Relaxed structures from a DFT study of an extra O atom in amorphous TiSi

They can include metastable forms, forms that only their symmetry keeps from distorting, and reference structures, such as a clean host or a free molecule. Many lattices were held, and may come from another functional. Learned potentials proposed many of the starting structures, and made any amorphous part.

A cell of the glass with one added O atom (1 O, 54 Si and 54 Ti atoms), relaxed in r2SCAN:
109
Lattice="11.8635 -0.1033 0.1679 -0.1041 11.6021 0.0226 0.1663 0.0246 11.7166" pbc="T T T"
Si 1.357 7.633 0.138
Ti 10.558 7.354 0.225
Si 2.92 4.469 0.289
Ti 3.128 9.587 0.34
Ti 9.226 2.853 0.943
Si 5.244 4.602 0.947
Si 10.98 4.849 0.895
Si 10.22 9.747 0.885
Ti 0.954 3.204 1.038
Ti 6.388 1.969 1.078
Si 4.429 0.155 1.267
Si 8.6 5.418 1.26
Ti 1.826 0.165 1.414
Si 6.486 10.612 1.36
Ti 8.016 8.234 1.689
Ti 8.897 -0.018 1.923
Ti 3.686 2.49 2.011
Si 2.789 7.66 2.042
Ti 0.613 9.087 2.088
Si 11.028 1.682 2.159
Ti 0.799 6.173 2.253
Si 6.517 6.104 2.482
Ti 5.164 8.299 2.497
Si 11.373 11.166 2.843
Ti 3.769 5.495 2.863
Si 9.996 6.654 2.859
Si 3.017 9.877 2.904
Si 5.752 3.573 3.168
Si 7.985 1.968 3.27
Si 1.861 3.977 3.402
Ti 11.185 4.026 3.462
Ti 9.775 9.39 3.493
Ti 5.933 0.484 3.653
Ti 1.123 1.689 3.703
Si 6.993 9.662 3.656
Si 3.307 0.578 3.837
Ti 8.218 4.435 3.789
Si 0.094 8.015 4.23
Ti 10.362 1.271 4.549
Ti 7.906 7.36 4.497
Ti 2.719 7.847 4.629
Ti 1.128 10.486 4.629
Si 8.342 11.299 4.57
Ti 3.827 3.01 4.808
Ti 5.66 5.691 4.842
Si 0.998 5.847 4.895
Si 5.468 8.147 5.066
Ti 4.284 10.24 5.146
Ti 10.361 5.944 5.414
Si 6.313 3.381 5.633
Si 9.799 3.514 5.596
Si 3.322 5.546 5.611
Si 9.94 8.5 5.705
Si 0.328 0.841 6.019
Ti 7.957 1.583 5.988
Ti 0.511 3.416 5.99
Si 7.857 5.345 6.222
Si 5.53 0.689 6.286
Ti 7.063 9.843 6.358
Ti 2.777 0.665 6.561
Ti 10.071 10.771 6.728
Ti 0.291 8.165 6.777
Si 2.53 9.562 6.802
Si 2.82 3.558 6.983
Si 6.624 7.195 6.962
Si 10.235 1.737 7.174
Ti 4.119 7.675 7.334
Ti 1.49 5.79 7.448
Ti 4.928 4.748 7.522
Ti 9.158 7.274 7.585
Si 0.629 10.56 7.621
Si 9.831 4.802 7.72
Si 4.858 10.586 7.935
Si 6.81 2.979 8.058
O 2.511 1.419 8.416
Ti 7.299 0.284 8.484
Si 8.653 9.705 8.487
Ti 0.352 1.311 8.598
Ti 4.525 1.67 8.559
Si 11.842 3.912 8.761
Ti 7.555 5.382 8.899
Ti 6.508 8.703 9.072
Si 11.328 6.903 9.161
Si 9.772 0.103 9.284
Ti 9.184 2.649 9.316
Si 3.178 5.888 9.288
Ti 1.682 8.254 9.332
Si 5.39 6.496 9.434
Ti 2.404 3.343 9.533
Ti 10.944 9.528 9.636
Ti 2.467 11.265 9.593
Si 4.04 9.008 9.712
Si 8.885 7.614 10.065
Si 6.431 1.902 10.22
Ti 5.136 4.076 10.279
Ti 9.805 5.156 10.404
Ti 0.99 5.515 10.62
Ti 5.384 11.129 10.553
Si 11.444 3.021 10.86
Si 1.448 1.453 11.002
Ti 8.291 9.87 11.081
Si 8.301 0.826 11.181
Si 3.935 1.675 11.156
Si 7.629 3.976 11.185
Si 0.814 9.99 11.344
Ti 10.95 0.52 11.51
Ti 6.957 6.555 11.496
Ti 3.982 6.853 11.605
Si 5.873 8.835 11.682

A cell of the glass with one added O atom (1 O, 54 Si and 54 Ti atoms), relaxed in r2SCAN:
109
Lattice="11.635 0.0696 -0.0182 0.0694 11.7844 0.1987 -0.0184 0.195 11.8567" pbc="T T T"
Si 9.296 2.007 0.385
Si 4.236 1.81 0.458
Ti 8.998 4.555 0.602
Si 6.28 4.878 0.602
Ti 2.014 5.774 0.67
Si 7.666 6.757 0.829
Ti 4.998 7.142 0.911
Si 11.567 7.901 0.907
Ti 2.349 8.793 0.905
Ti 7.115 9.256 1.034
Ti 6.747 2.351 1.234
Si 9.678 9.75 1.228
Si 4.623 9.916 1.309
Ti 2.03 2.297 1.525
Si 11.255 5.455 1.459
Si 1.304 11.508 1.451
Si 7.979 11.614 1.577
Si 11.123 2.825 1.917
Ti 10.398 0.274 1.962
Ti 4.419 4.089 2.18
Ti 9.548 7.372 2.429
Si 2.984 6.795 2.627
Si 4.588 1.505 2.712
Ti 0.139 9.688 2.701
Si 8.664 3.149 2.868
O 2.606 3.728 2.87
Ti 7.347 5.24 2.992
Ti 3.161 11.192 3.169
Ti 6.07 11.288 3.162
Si 5.09 6.39 3.374
Si 7.204 7.79 3.401
Ti 0.444 6.826 3.51
Si 8.298 0.766 3.599
Si 2.262 8.79 3.558
Ti 8.643 9.968 3.628
Ti 0.866 0.874 3.677
Ti 4.765 8.798 3.717
Ti 0.934 4.009 3.779
Si 10.043 5.109 3.909
Ti 6.43 2.443 4.052
Ti 3.264 2.733 4.529
Si 10.6 8.662 4.54
Ti 10.328 2.338 4.568
Si 5.391 4.55 4.652
Si 10.903 11.034 4.655
Ti 2.642 6.556 5.155
Ti 8.962 6.973 5.395
Ti 8.064 4.295 5.531
Si 2.5 0.231 5.565
Si 7.19 9.023 5.554
Si 4.556 10.589 5.563
Si 4.856 1.194 5.663
Ti 5.892 6.873 5.702
Ti 1.342 9.599 5.68
Si 9.327 0.359 5.834
Si 0.974 2.354 5.84
Ti 6.983 11.489 5.776
Si 0.112 7.357 6.21
Si 7.491 2.038 6.251
Ti 11.238 4.909 6.277
Si 2.321 4.147 6.617
Si 3.945 8.44 6.553
Ti 9.559 9.691 6.707
Ti 0.084 0.115 6.804
Ti 4.999 3.605 6.952
Si 9.721 2.749 7.197
Si 3.903 5.984 7.213
Si 6.858 5.568 7.487
Si 5.879 1.203 7.849
Ti 2.98 1.717 7.751
Si 7.706 7.89 7.777
Ti 5.992 9.9 7.791
Si 9.219 5.112 7.884
Ti 2.906 10.496 7.946
Ti 2.028 7.511 8.088
Si 0.35 9.445 8.239
Ti 8.418 11.94 8.307
Ti 0.479 2.856 8.393
Ti 7.382 3.29 8.36
Ti 10.268 7.426 8.386
Si 0.364 5.364 8.845
Ti 5.251 7.343 8.829
Si 10.602 0.782 9.147
Si 1.25 0.289 9.206
Ti 2.897 4.803 9.248
Si 9.72 9.872 9.305
Si 5.487 4.832 9.393
Si 4.636 11.683 9.441
Ti 9.615 3.148 9.864
Ti 7.815 5.984 9.892
Ti 4.893 2.443 9.983
Si 7.279 1.457 10.1
Si 7.183 10.332 10.146
Si 2.127 9.446 10.175
Si 2.196 2.374 10.27
Ti 0.595 7.39 10.447
Si 10.255 5.823 10.491
Si 3.199 7.297 10.654
Si 6.766 8.059 10.722
Ti 4.7 9.493 10.659
Si 7.204 3.714 10.814
Ti 9.365 8.207 11.212
Ti 9.1 11.664 11.16
Ti 0.473 4.138 11.306
Ti 11.623 1.531 11.363
Ti 11.642 10.479 11.4
Ti 2.974 11.735 11.413
Si 3.355 4.109 11.597
Ti 5.895 11.897 11.876

A cell of the glass after its guest was taken out (54 Si and 54 Ti atoms), relaxed in r2SCAN:
108
Lattice="11.635 0.0696 -0.0182 0.0694 11.7844 0.1987 -0.0184 0.195 11.8567" pbc="T T T"
Si 9.286 1.967 0.403
Ti 2.001 5.652 0.522
Si 4.329 1.502 0.619
Ti 8.948 4.52 0.632
Si 6.206 4.864 0.656
Si 7.65 6.74 0.868
Ti 4.929 7.117 0.854
Si 11.581 7.875 0.913
Ti 2.367 8.722 0.857
Ti 7.146 9.281 1.071
Ti 2.024 2.184 1.334
Ti 6.715 2.383 1.301
Si 9.722 9.736 1.255
Si 4.643 9.898 1.298
Si 11.202 5.485 1.439
Si 1.339 11.444 1.396
Si 8.035 11.66 1.53
Ti 10.468 0.24 1.929
Si 11.149 2.768 1.901
Ti 4.287 4.251 2.275
Ti 9.558 7.363 2.432
Si 2.826 6.369 2.599
Ti 0.281 9.641 2.712
Si 4.15 1.659 2.902
Ti 5.969 11.587 2.899
Si 8.602 3.238 2.979
Ti 7.277 5.301 3.026
Ti 3.138 11.04 3.159
Si 5.048 6.604 3.361
Si 8.231 0.869 3.513
Ti 1.1 4.148 3.46
Si 7.293 7.825 3.479
Si 2.458 8.566 3.523
Ti 0.99 1.005 3.614
Ti 0.432 6.822 3.551
Ti 8.642 10.056 3.641
Si 10.08 5.088 3.904
Ti 5.036 9.028 3.932
Ti 6.273 2.502 4.036
Ti 10.362 2.356 4.545
Si 10.609 8.706 4.499
Si 5.338 4.685 4.65
Si 11.007 11.089 4.596
Ti 3.247 3.04 4.754
Ti 2.961 6.171 5.071
Ti 9.036 6.977 5.417
Ti 8.056 4.324 5.529
Si 2.44 0.313 5.611
Si 7.32 9.044 5.608
Ti 1.434 9.601 5.559
Ti 6.866 11.525 5.63
Si 9.27 0.313 5.687
Si 4.766 1.28 5.701
Ti 5.938 6.932 5.724
Si 4.394 10.669 5.699
Si 0.971 2.471 5.834
Si 7.429 2.053 6.213
Ti 11.273 4.955 6.244
Si 11.659 7.541 6.232
Si 3.938 8.393 6.598
Ti 9.625 9.695 6.686
Ti 0.059 0.161 6.768
Ti 4.981 3.645 6.947
Si 2.278 4.248 6.897
Si 9.69 2.762 7.162
Si 3.975 5.997 7.34
Si 6.869 5.59 7.507
Ti 5.964 9.904 7.702
Ti 2.958 1.762 7.809
Si 7.74 7.913 7.815
Si 5.862 1.236 7.86
Si 9.244 5.092 7.895
Ti 2.871 10.483 7.937
Ti 1.997 7.452 8.073
Si 0.339 9.4 8.088
Ti 8.395 11.915 8.236
Ti 0.438 2.837 8.411
Ti 7.371 3.299 8.357
Ti 10.269 7.407 8.412
Si 0.383 5.332 8.875
Ti 5.305 7.382 8.884
Si 10.576 0.731 9.105
Si 1.23 0.274 9.18
Si 9.71 9.844 9.28
Si 5.484 4.813 9.398
Ti 2.914 4.853 9.417
Si 4.635 11.653 9.389
Ti 9.576 3.074 9.86
Ti 7.806 5.965 9.92
Si 7.336 1.456 10.058
Ti 4.907 2.39 10.075
Si 2.107 9.417 10.133
Si 7.227 10.215 10.084
Si 2.183 2.375 10.318
Ti 0.577 7.381 10.431
Si 10.233 5.79 10.509
Si 3.189 7.306 10.622
Ti 4.694 9.472 10.652
Si 6.759 8.015 10.821
Si 7.178 3.693 10.851
Ti 9.116 11.613 11.128
Ti 9.354 8.211 11.227
Ti 11.615 1.461 11.33
Ti 0.39 4.071 11.357
Ti 11.642 10.419 11.396
Ti 2.994 11.687 11.355
Si 3.507 3.996 11.686
Ti 5.994 11.817 11.768

A cell of the glass with one added O atom (1 O, 54 Si and 54 Ti atoms), relaxed in r2SCAN:
109
Lattice="11.7049 -0.2435 0.2942 -0.2384 11.8014 0.0396 0.2898 0.0409 11.7197" pbc="T T T"
Ti 4.829 0.975 0.23
Ti 4.261 3.964 0.419
Si 8.821 2.512 0.53
Ti 10.332 4.664 0.599
Si 11.46 2.388 0.851
Si 5.324 6.323 0.862
Si 3.176 10.664 0.935
Si 0.619 6.276 1
Ti 10.018 0.289 1.067
Si 2.964 5.954 1.313
Ti 10.039 7.536 1.318
Ti 7.318 4.857 1.402
Si 5.625 10.435 1.428
Ti 1.492 0.313 1.47
Ti 4.061 8.369 1.553
Ti 1.257 8.807 1.868
Si 5.891 2.558 2.028
Si 3.41 2.126 2.087
Si 10.813 9.982 2.08
Ti 7.475 0.518 2.19
Ti 1.389 3.739 2.194
Si 6.932 7.533 2.23
Ti 8.275 9.75 2.415
Ti 9.531 2.817 2.957
Si 11.023 4.928 3.081
Ti 4.853 0.386 3.165
Si 11.571 1.276 3.34
Ti 4.954 6.273 3.39
Si 2.842 10.319 3.397
Ti 1.732 6.18 3.503
Ti 8.84 6.178 3.504
Si 11.29 7.219 3.702
Ti 5.543 9.232 3.746
Si 0.503 10.921 3.683
Si 9.55 -0.087 3.752
Ti 4.472 3.435 3.97
Si 6.797 4.587 3.993
Si 3.293 8.067 4.034
Ti 2.248 1.26 4.249
Si 6.765 1.932 4.274
Si 7.796 8.315 4.464
Ti 10.174 9.273 4.573
Si 6.667 11.274 4.768
Si 2.193 3.993 4.928
Si 8.812 4.164 5.137
Ti 1.171 8.799 5.107
Ti 11.407 3.154 5.173
Si 4.709 1.436 5.647
Ti 8.947 1.662 5.7
Si 5.034 5.172 5.659
Ti 4.101 10.561 5.73
Si 4.924 7.636 5.78
Ti 11.255 0.037 5.878
Ti 7.454 6.23 5.959
Ti 2.764 6.373 6.016
O 11.249 4.846 6.191
Ti 10.858 6.749 6.214
Ti 6.555 3.303 6.357
Si 8.708 10.714 6.389
Si 1.501 2.042 6.494
Si 1.558 10.948 6.505
Ti 6.574 9.198 6.614
Si 8.906 8.322 6.671
Ti 6.9 0.458 7.228
Ti 3.59 3.622 7.228
Ti 0.847 4.574 7.307
Si 10.944 2.084 7.456
Ti 9.797 4.416 7.527
Si 1.06 7.762 7.501
Ti 3.509 0.656 7.761
Ti 5.228 6.127 7.917
Ti 3.49 8.512 8.146
Ti 10.727 9.499 8.143
Si 9.573 0.219 8.187
Si 8.339 2.414 8.182
Si 7.395 4.856 8.175
Si 5.085 10.439 8.159
Ti 0.535 0.307 8.406
Si 2.639 6.044 8.601
Ti 8.24 7.137 8.736
Si 10.704 6.768 8.762
Si 1.626 2.48 8.885
Si 1.451 9.852 8.91
Ti 6.027 2.952 9.127
Ti 7.809 10.025 9.113
Si 5.926 8.15 9.241
Si 5.578 0.457 9.521
Si 4.237 4.654 9.689
Si 3.812 2.248 9.801
Si 11.175 4.793 9.835
Ti 10.753 2.242 10.059
Ti 8.709 4.021 10.213
Ti 0.814 7.328 10.235
Ti 8.06 0.992 10.336
Si 9.991 11.222 10.336
Ti 6.504 5.562 10.442
Ti 2.691 11.645 10.385
Si 9.715 8.514 10.499
Ti 1.738 4.508 10.67
Ti 3.999 6.98 10.685
Ti 5.053 10.01 10.782
Si 0.621 0.755 10.875
Si 2.63 9.073 11.009
Ti 0.116 10.028 11.1
Si 8.912 6.298 11.25
Si 6.806 2.993 11.489
Ti 7.181 8.252 11.51
Si 2.558 2.286 11.761
Si 7.889 10.689 11.758
